Relaxed structures: In0.0625Al0.3125Ga0.625As/In0.3125Ga0.6875As on In0.375Al0.625As(001)

Each layer is strained to the substrate's lattice, and an alloy is one quasirandom cell.

Bulk In0.0625Al0.3125Ga0.625As, strained in its (001) plane (In0.0625Al0.3125Ga0.625As), relaxed in r2SCAN+rVV10:
{"group": "Pm", "cell": {"a": 8.235, "b": 8.235, "c": 11.103, "beta": 90.0}, "sites": [["Al", "1a", 0.0004, 0, 0.0626], ["Al", "1a", 0.5006, 0, 0.5631], ["Al", "1b", 0.9994, 0.5, 0.5619], ["Al", "2c", 0.252, 0.2518, 0.3101], ["As", "1a", 0.2501, 0, 0.1878], ["As", "1a", 0.2615, 0, 0.6946], ["As", "1a", 0.739, 0, 0.6948], ["As", "1a", 0.75, 0, 0.1872], ["As", "1b", 0.2498, 0.5, 0.6872], ["As", "1b", 0.2515, 0.5, 0.1858], ["As", "1b", 0.7484, 0.5, 0.1853], ["As", "1b", 0.7499, 0.5, 0.6874], ["As", "2c", 0.0002, 0.2615, 0.4299], ["As", "2c", 0.4997, 0.2499, 0.4376], ["As", "2c", 0.5001, 0.2515, 0.9397], ["As", "2c", 0.9999, 0.25, 0.9379], ["Ga", "1a", 0.5, 0, 0.0628], ["Ga", "1b", 0.0001, 0.5, 0.0621], ["Ga", "1b", 0.4999, 0.5, 0.0624], ["Ga", "1b", 0.5002, 0.5, 0.5627], ["Ga", "2c", 0.2518, 0.2521, 0.8147], ["Ga", "2c", 0.7477, 0.2518, 0.3104], ["Ga", "2c", 0.7483, 0.2521, 0.8148], ["In", "1a", 0.9999, 0, 0.5624]]}

A superlattice of the two layers (8 Al, 48 As, 30 Ga and 10 In atoms), relaxed in r2SCAN:
96
Lattice="8.235 0 0 0 8.235 0 0 0 33.9301" pbc="T T T"
Ga 0.027 4.13 0.714
Ga 4.095 4.131 0.692
Al 0.028 8.221 0.688
Ga 4.096 8.221 0.722
As 6.161 4.117 2.038
As 2.079 4.134 2.097
As 2.052 8.218 2.116
As 6.184 8.234 2.058
Al 2.076 2.073 3.446
Ga 6.158 2.072 3.429
Ga 6.158 6.161 3.431
Al 2.075 6.162 3.476
As 4.121 2.056 4.85
As 8.233 2.155 4.764
As 8.225 6.079 4.775
As 4.126 6.177 4.86
Al 4.127 0.001 6.243
In 8.23 0.002 6.235
Ga 4.123 4.115 6.241
Al 8.225 4.114 6.23
As 2.054 4.116 7.614
As 6.178 4.115 7.623
As 6.083 0 7.703
As 2.155 8.234 7.694
Ga 2.072 2.074 9.027
Ga 6.161 2.074 9.029
Ga 2.072 6.159 9.029
Ga 6.161 6.159 9.031
As 8.231 2.05 10.389
As 4.119 2.077 10.409
As 4.118 6.158 10.414
As 8.232 6.184 10.395
Ga 8.232 4.114 11.749
Ga 4.118 0.003 11.76
Al 8.234 0.003 11.79
Ga 4.117 4.114 11.786
As 2.05 4.109 13.128
As 6.18 4.115 13.138
As 2.077 0.009 13.152
As 6.155 0.003 13.161
Al 2.074 2.076 14.519
Ga 6.155 2.075 14.536
Al 2.072 6.161 14.482
Ga 6.154 6.16 14.524
As 0.006 2.057 15.844
As 0.019 6.174 15.808
As 4.106 2.156 15.935
As 4.087 6.083 15.898
In 0.026 4.132 17.414
Ga 4.092 4.139 17.413
In 0.032 8.216 17.412
In 4.089 8.221 17.409
As 6.082 4.206 18.846
As 6.177 8.146 18.932
As 2.061 0.005 19.047
As 2.15 4.114 18.958
Ga 6.16 6.158 20.323
Ga 2.076 2.074 20.392
In 6.161 2.08 20.358
Ga 2.075 6.16 20.372
As 4.141 6.173 21.739
As 8.212 6.157 21.716
As 0.083 2.067 21.833
As 4.034 2.058 21.858
Ga 8.23 4.147 23.152
Ga 4.12 4.151 23.154
Ga 4.12 8.197 23.157
Ga 8.231 8.196 23.154
As 6.173 4.117 24.54
As 2.059 4.218 24.481
As 2.071 8.133 24.505
As 6.16 0.002 24.565
Ga 2.074 6.16 25.935
Ga 6.16 6.161 25.939
In 2.079 2.074 25.96
Ga 6.155 2.078 25.956
As 4.103 6.091 27.344
As 0.012 6.172 27.257
As 8.134 2.058 27.379
As 4.215 2.157 27.469
In 0.006 4.158 28.899
Ga 4.121 4.167 28.892
In 0.007 8.191 28.893
In 4.118 8.201 28.895
As 2.157 4.123 30.408
As 6.084 4.243 30.36
As 2.061 0.004 30.497
As 6.182 8.118 30.452
Ga 2.082 2.081 31.837
In 6.168 2.085 31.825
Ga 2.077 6.163 31.833
Ga 6.162 6.159 31.875
As 0.012 6.156 33.225
As 4.108 6.18 33.248
As 0.098 2.076 33.289
As 4.032 2.055 33.31
